Relaxed point defects in Cd2OTe (I-42d)

Each is one defect in a periodic cell, named by the atoms that it adds and removes. Nearby atoms may have rearranged, and its site needn't be the most stable one. Unless it was free, the lattice is the bulk crystal's, which may come from another functional.

One interstitial Zn atom (Cd24O12Te12Zn), loosely relaxed in r2SCAN:
49
Lattice="2.8981 -8.6944 -5.6637 2.8981 8.6944 -5.6637 8.6944 -2.8981 5.6637" pbc="T T T"
O 5.782 0.02 -11.288
O 5.733 -2.848 -8.461
Te 8.655 0.009 -8.454
O 5.664 2.915 -8.466
Cd 3.978 2.202 -7.164
Cd 4.342 -3.842 -7.072
Cd 7.121 -1.891 -7.03
O 8.585 -2.915 -5.759
Te 5.418 0.032 -5.833
Te 5.75 -5.788 -5.577
O 2.938 -2.928 -5.638
Te 5.795 5.733 -5.506
O 2.886 2.791 -5.279
Cd 7.466 1.441 -4.583
Cd 9.562 -1.424 -4.465
Cd 3.743 -7.236 -4.169
Cd 9.691 -7.113 -4.241
Cd 7.786 -4.305 -4.233
Cd 13.504 -4.276 -4.169
Cd 3.98 -1.706 -4.091
Cd 2.394 1.005 -4.116
Cd 3.845 4.324 -4.022
O 8.464 0.024 -3.27
Te 11.432 -2.851 -2.893
O 8.728 -5.743 -2.817
Te 5.808 2.781 -2.734
Te 5.982 -2.863 -2.599
O 3.056 -0.279 -2.562
Cd 10.018 1.026 -2.083
Cd 7.226 -6.636 -1.472
Cd 4.237 -4.831 -1.471
Cd 7.177 4.923 -1.473
Cd 7.499 -0.713 -1.365
Cd 10.161 -4.858 -1.345
Cd 1.464 -1.021 -1.212
Cd 4.382 0.872 -1.224
Te 8.71 -8.67 -0.142
O 5.723 -5.776 -0.094
Te 8.745 3.047 -0.084
Te 8.752 -2.923 0.148
O 5.918 0.028 0.102
Zn 9.609 0.117 0.255
Cd 10.645 -7.296 1.337
Cd 6.58 -4.351 1.338
Cd 4.915 -1.375 1.454
Te 8.759 -5.692 2.716
O 5.779 -2.904 2.803
Te 8.763 -0.05 2.785
Cd 7.248 -2.092 4.225

One interstitial Zn atom (Cd24O12Te12Zn, charge +1, atomic moments summing to 0.6 μB), loosely relaxed in r2SCAN:
49
Lattice="2.8981 -8.6944 -5.6637 2.8981 8.6944 -5.6637 8.6944 -2.8981 5.6637" pbc="T T T"
O 5.758 -2.881 -8.473
Te 8.652 0.002 -8.463
O 5.673 2.904 -8.479
Cd 4.053 2.114 -7.17
Cd 4.353 -3.794 -7.047
Cd 7.16 -1.932 -7.042
Te 5.483 0.005 -5.789
O 8.636 -2.928 -5.745
Te 5.747 -5.774 -5.575
O 2.911 -2.903 -5.641
O 14.47 -2.9 -5.635
Te 5.782 5.727 -5.531
O 2.805 2.851 -5.431
Cd 7.521 1.416 -4.544
Cd 9.582 -1.429 -4.435
Cd 3.745 -7.249 -4.185
Cd 7.797 -4.312 -4.237
Cd 13.557 -4.322 -4.194
Cd 9.61 -7.192 -4.136
Cd 3.943 -1.679 -4.096
Cd 2.413 1.097 -4.122
Cd 3.836 4.306 -4.083
O 8.534 0.022 -3.154
Te 11.471 -2.88 -2.947
O 8.724 -5.724 -2.785
Te 5.789 2.753 -2.767
O 8.677 5.753 -2.843
Te 5.956 -2.895 -2.636
O 3.052 -0.225 -2.595
Cd 10.016 1.184 -2.095
Cd 7.212 -6.638 -1.463
Cd 4.241 -4.86 -1.465
Cd 7.162 4.87 -1.498
Cd 7.37 -0.744 -1.401
Cd 10.154 -4.801 -1.337
Cd 1.483 -0.986 -1.232
Cd 4.365 0.88 -1.198
Te 8.691 -8.68 -0.144
O 5.731 -5.779 -0.067
Te 8.724 2.922 -0.029
Te 8.756 -2.785 0.111
O 5.893 0.006 0.125
Zn 9.544 0.214 0.34
Cd 10.658 -7.324 1.311
Cd 6.613 -4.314 1.304
Cd 4.883 -1.417 1.471
Te 8.805 -5.64 2.667
Te 8.774 -0.042 2.851
Cd 7.23 -2.102 4.239

One interstitial F atom (Cd24FO12Te12, charge -1), loosely relaxed in r2SCAN:
49
Lattice="2.8981 -8.6944 -5.6637 2.8981 8.6944 -5.6637 8.6944 -2.8981 5.6637" pbc="T T T"
O 5.813 0.015 -11.294
O 5.811 -2.878 -8.461
Te 8.706 -0.02 -8.452
O 5.804 2.907 -8.476
Cd 4.449 -3.824 -6.995
Cd 7.202 -1.926 -7.015
Cd 4.324 2.065 -7.044
Te 5.85 -5.822 -5.603
O 2.958 -2.93 -5.629
O 8.664 -2.862 -5.648
Te 5.739 0.042 -5.638
Te 11.545 0.002 -5.624
O 2.898 2.936 -5.624
Cd 7.91 -4.411 -4.252
Cd 7.788 1.454 -4.283
Cd 3.828 -7.243 -4.212
Cd 13.583 -4.3 -4.176
Cd 9.604 -1.465 -4.201
Cd 3.752 -1.409 -4.22
Cd 3.811 4.345 -4.21
O 8.789 -5.904 -2.904
Te 5.814 -2.926 -2.91
O 8.671 0.016 -2.9
O 2.831 0.056 -2.863
Te 5.831 2.913 -2.819
Te 11.611 2.864 -2.791
Te 11.595 -2.864 -2.749
Cd 7.3 -6.678 -1.453
Cd 10.215 -5.027 -1.456
Cd 7.234 -0.979 -1.462
Cd 4.316 0.918 -1.457
Cd 7.191 5.004 -1.464
Cd 4.368 -4.852 -1.416
Cd 1.432 -0.876 -1.425
Cd 10.074 0.959 -1.389
Te 8.682 -3.129 -0.054
O 5.738 -0.011 -0.055
O 5.813 -5.806 -0.034
Te 2.883 -2.876 0.002
F 8.614 -0.003 -0.018
Te 8.693 3.151 -0.004
Cd 10.48 -1.396 1.33
Cd 6.915 1.326 1.292
Cd 10.683 -7.255 1.422
Cd 6.709 -4.376 1.441
Cd 4.878 -1.417 1.383
O 5.799 -2.859 2.793
Te 8.715 -0.025 3.06
Cd 7.183 -2.034 4.326

One interstitial F atom (Cd24FO12Te12, charge +1), loosely relaxed in r2SCAN:
49
Lattice="2.8981 -8.6944 -5.6637 2.8981 8.6944 -5.6637 8.6944 -2.8981 5.6637" pbc="T T T"
Cd 5.097 -1.307 -9.825
Te 8.704 -0.082 -8.501
O 5.803 2.798 -8.516
O 5.858 -2.838 -8.363
Cd 4.337 -3.777 -7.066
Cd 4.359 1.891 -7.096
Cd 10.24 -3.075 -7.014
Cd 7.176 -1.891 -6.907
Te 5.851 -5.79 -5.751
Te 11.606 -0.119 -5.701
O 8.733 2.834 -5.652
O 8.685 -2.793 -5.556
O 2.953 2.786 -5.614
Te 5.755 5.572 -5.593
Te 5.764 0.068 -5.47
Cd 3.914 -7.23 -4.313
Cd 7.827 -4.376 -4.252
Cd 3.538 4.43 -4.263
Cd 3.807 -1.579 -4.196
Cd 7.902 1.403 -4.2
Cd 9.683 -1.458 -4.075
O 8.671 -5.857 -2.829
Te 11.624 -3.094 -2.837
Te 5.801 -3.01 -2.805
O 2.892 -0.089 -2.822
Te 11.555 2.82 -2.845
O 8.745 -0.016 -2.727
Te 6.073 3.013 -2.673
Cd 4.359 0.926 -1.539
Cd 7.251 -6.783 -1.41
Cd 4.354 -5.022 -1.416
Cd 10.105 -5.009 -1.372
Cd 1.515 -1.094 -1.394
Cd 7.236 -0.979 -1.43
Cd 10.195 0.901 -1.293
Te 7.985 2.889 -0.59
O 5.73 -0.058 -0.099
O 0.102 0.005 -0.079
O 11.564 -5.879 0.043
Te 8.687 -2.958 -0.026
F 10.344 2.561 0.516
Cd 4.834 -1.505 1.28
Cd 10.648 -7.34 1.44
Cd 6.69 -4.369 1.421
Cd 10.674 -1.589 1.391
Cd 6.565 1.378 1.381
Te 8.772 0.151 2.632
O 5.908 -2.78 2.768
Cd 7.493 -1.889 4.1

One interstitial F atom (Cd24FO12Te12, atomic moments summing to 0.6 μB), loosely relaxed in r2SCAN:
49
Lattice="2.8981 -8.6944 -5.6637 2.8981 8.6944 -5.6637 8.6944 -2.8981 5.6637" pbc="T T T"
Te 8.655 -0.021 -8.454
O 5.764 2.919 -8.479
O 5.82 -2.899 -8.444
Cd 4.314 2.012 -7.068
Cd 4.464 -3.835 -6.959
Cd 7.211 -1.964 -6.989
Te 5.706 0.023 -5.655
O 2.903 2.948 -5.67
O 2.901 -8.646 -5.614
Te 5.883 -5.824 -5.594
O 2.964 -2.961 -5.574
O 8.696 -2.881 -5.646
Te 11.553 0.018 -5.638
Cd 7.787 1.434 -4.31
Cd 3.829 -7.189 -4.226
Cd 7.952 -4.425 -4.248
Cd 3.76 -1.424 -4.189
Cd 9.6 -1.439 -4.228
Cd 3.822 4.339 -4.216
Cd 13.681 -4.261 -4.115
O 8.805 -5.943 -2.915
Te 5.874 -2.946 -2.888
O 8.682 0.022 -2.896
O 2.847 0.068 -2.86
Te 5.867 2.914 -2.826
Te 11.528 -2.933 -2.738
Cd 7.277 -6.686 -1.481
Cd 7.245 -0.998 -1.452
Cd 4.341 0.924 -1.464
Cd 7.212 4.985 -1.463
Cd 10.233 -5.154 -1.444
Cd 4.342 -4.838 -1.447
Cd 1.429 -0.814 -1.418
Cd 10.072 0.975 -1.396
O 5.786 -5.804 -0.069
O 5.757 -0.015 -0.06
Te 8.78 -3.23 0.033
Te 2.848 -2.864 -0.045
F 8.633 -0.025 -0.039
Te 8.759 3.189 0.051
Cd 10.523 -1.36 1.348
Cd 6.94 1.299 1.285
Cd 6.544 -4.319 1.374
Cd 4.816 -1.37 1.377
Cd 10.609 -7.234 1.471
Te 8.6 -5.693 2.828
O 5.771 -2.817 2.777
Te 8.737 -0.023 3.058
Cd 7.179 -2.03 4.314
